Relaxed surfaces of Ru3Ta2Te (I4/mmm)

Miller indices refer to the conventional cell with roughly a = 4.4 Å, c = 24.3 Å. A slab's termination, or an adsorbate's site, needn't be the most stable one. Unless it was free, the lattice is the bulk crystal's, which may come from another functional.

A (001) slab (6 Ru, 4 Ta and 2 Te atoms), relaxed in RPBE:
12
Lattice="4.414 0 0 0 4.414 0 0 0 24.6553" pbc="T T F"
Te 0 0 7.426
Ru 2.207 0 9.239
Ru 0 2.207 9.239
Ta 2.207 2.207 10.639
Ta 0 0 10.66
Ru 2.207 0 12.328
Ru 0 2.207 12.328
Ta 0 0 13.995
Ta 2.207 2.207 14.017
Ru 2.207 0 15.417
Ru 0 2.207 15.417
Te 0 0 17.229

A (001) slab with H added as an adsorbate (1 H, 12 Ru, 8 Ta and 4 Te atoms), relaxed in RPBE with the first 14 atoms held:
25
Lattice="4.414 4.414 0 -4.414 4.414 0 0 0 24.6553" pbc="T T F"
Te 0 0 6.176
Te 0 4.414 6.176
Ru 0 2.207 7.989
Ru -2.207 4.414 7.989
Ru 2.207 4.414 7.989
Ru 0 6.621 7.989
Ta 0 0 9.41
Ta -2.207 2.207 9.389
Ta 2.207 2.207 9.389
Ta 0 4.414 9.41
Ru 0 2.207 11.078
Ru -2.207 4.414 11.078
Ru 2.207 4.414 11.078
Ru 0 6.621 11.078
Ta 0 0.012 12.711
Ta 0 4.402 12.711
Ta -2.195 2.207 12.759
Ta 2.196 2.207 12.759
Ru -0.002 6.621 14.147
Ru -2.208 4.414 14.167
Ru 2.206 4.414 14.167
Ru -0.012 2.207 14.317
H -0.049 2.207 15.96
Te 0.001 4.564 15.956
Te 0.001 8.678 15.956

A (001) slab with H added as an adsorbate (1 H, 12 Ru, 8 Ta and 4 Te atoms), relaxed in RPBE with the first 14 atoms held:
25
Lattice="4.414 4.414 0 -4.414 4.414 0 0 0 24.6553" pbc="T T F"
Te 0 0 6.176
Te 0 4.414 6.176
Ru 0 2.207 7.989
Ru -2.207 4.414 7.989
Ru 2.207 4.414 7.989
Ru 0 6.621 7.989
Ta 0 0 9.41
Ta -2.207 2.207 9.389
Ta 2.207 2.207 9.389
Ta 0 4.414 9.41
Ru 0 2.207 11.078
Ru -2.207 4.414 11.078
Ru 2.207 4.414 11.078
Ru 0 6.621 11.078
Ta -0.009 0.009 12.732
Ta -2.22 2.22 12.738
Ta 0.012 4.402 12.737
Ta -2.191 6.605 12.747
Ru -2.215 4.433 14.183
Ru -0.019 6.629 14.183
Ru -0.043 2.236 14.253
Ru 2.178 4.457 14.253
H -1.761 1.761 14.773
Te -4.333 4.333 16.016
Te -0.031 4.445 16.027

A (001) slab with H added as an adsorbate (1 H, 12 Ru, 8 Ta and 4 Te atoms), relaxed in RPBE with the first 14 atoms held:
25
Lattice="4.414 4.414 0 -4.414 4.414 0 0 0 24.6553" pbc="T T F"
Te 0 0 6.176
Te 0 4.414 6.176
Ru 0 2.207 7.989
Ru -2.207 4.414 7.989
Ru 2.207 4.414 7.989
Ru 0 6.621 7.989
Ta 0 0 9.41
Ta -2.207 2.207 9.389
Ta 2.207 2.207 9.389
Ta 0 4.414 9.41
Ru 0 2.207 11.078
Ru -2.207 4.414 11.078
Ru 2.207 4.414 11.078
Ru 0 6.621 11.078
Ta 0 0 12.74
Ta 2.207 2.207 12.701
Ta 0 4.414 12.74
Ta -2.207 2.207 12.783
Ru 0.027 2.207 14.226
Ru -2.207 4.441 14.226
Ru 2.207 4.388 14.226
Ru -0.027 6.621 14.226
H 2.207 2.207 14.698
Te 0 0 16.029
Te 0 4.414 16.029

A (001) slab with O2H added as an adsorbate (1 H, 2 O, 12 Ru, 8 Ta and 4 Te atoms), relaxed in RPBE with the first 14 atoms held:
27
Lattice="4.414 4.414 0 -4.414 4.414 0 0 0 24.6553" pbc="T T F"
Te 0 0 6.176
Te 0 4.414 6.176
Ru 0 2.207 7.989
Ru -2.207 4.414 7.989
Ru 2.207 4.414 7.989
Ru 0 6.621 7.989
Ta 0 0 9.41
Ta -2.207 2.207 9.389
Ta 2.207 2.207 9.389
Ta 0 4.414 9.41
Ru 0 2.207 11.078
Ru -2.207 4.414 11.078
Ru 2.207 4.414 11.078
Ru 0 6.621 11.078
Ta -4.413 4.413 12.689
Ta 0.001 4.415 12.729
Ta -2.207 2.206 12.76
Ta 2.207 2.208 12.762
Ru 0 2.209 14.199
Ru -2.201 4.412 14.195
Ru 2.203 4.415 14.199
Ru 0.002 6.614 14.199
Te -4.408 4.418 15.871
Te -0.004 4.412 15.963
O -4.33 4.405 18.047
O -0.619 1.123 18.607
H 2.942 5.13 18.864
